Relaxed crystal structures

CaTaN2 (Fd-3m), relaxed in PBEsol:
{"group": "Fd-3m", "origin": 2, "cell": {"a": 9.101}, "sites": [["Ca", "16c", 0, 0, 0], ["Ta", "16d", 0.5, 0.5, 0.5], ["N", "32e", 0.2623, 0.2623, 0.2623]]}

MgTaN2 (P63/mmc), relaxed in r2SCAN:
{"group": "P6_3/mmc", "cell": {"a": 3.034, "c": 20.819}, "sites": [["Ta", "2a", 0, 0, 0], ["Ta", "2c", "1/3", "2/3", 0.25], ["Mg", "4f", "1/3", "2/3", 0.6277], ["N", "4f", "1/3", "2/3", 0.0589], ["N", "4e", 0, 0, 0.1872]]}

CaTaN2 (P63/mmc), relaxed in PBEsol:
{"group": "P6_3/mmc", "cell": {"a": 3.131, "c": 11.108}, "sites": [["Ta", "2a", 0, 0, 0], ["Ca", "2d", "1/3", "2/3", 0.75], ["N", "4f", "1/3", "2/3", 0.1063]]}

CaTaN2 (P63/mmc), relaxed in r2SCAN:
{"group": "P6_3/mmc", "cell": {"a": 3.151, "c": 11.173}, "sites": [["Ta", "2a", 0, 0, 0], ["Ca", "2d", "1/3", "2/3", 0.75], ["N", "4f", "1/3", "2/3", 0.1056]]}

CaTaN2 (P63/mmc), relaxed in r2SCAN:
{"group": "P6_3/mmc", "cell": {"a": 3.157, "c": 22.264}, "sites": [["Ca", "2a", 0, 0, 0], ["Ca", "2c", "1/3", "2/3", 0.25], ["Ta", "4f", "1/3", "2/3", 0.6248], ["N", "4f", "1/3", "2/3", 0.0716], ["N", "4e", 0, 0, 0.1775]]}
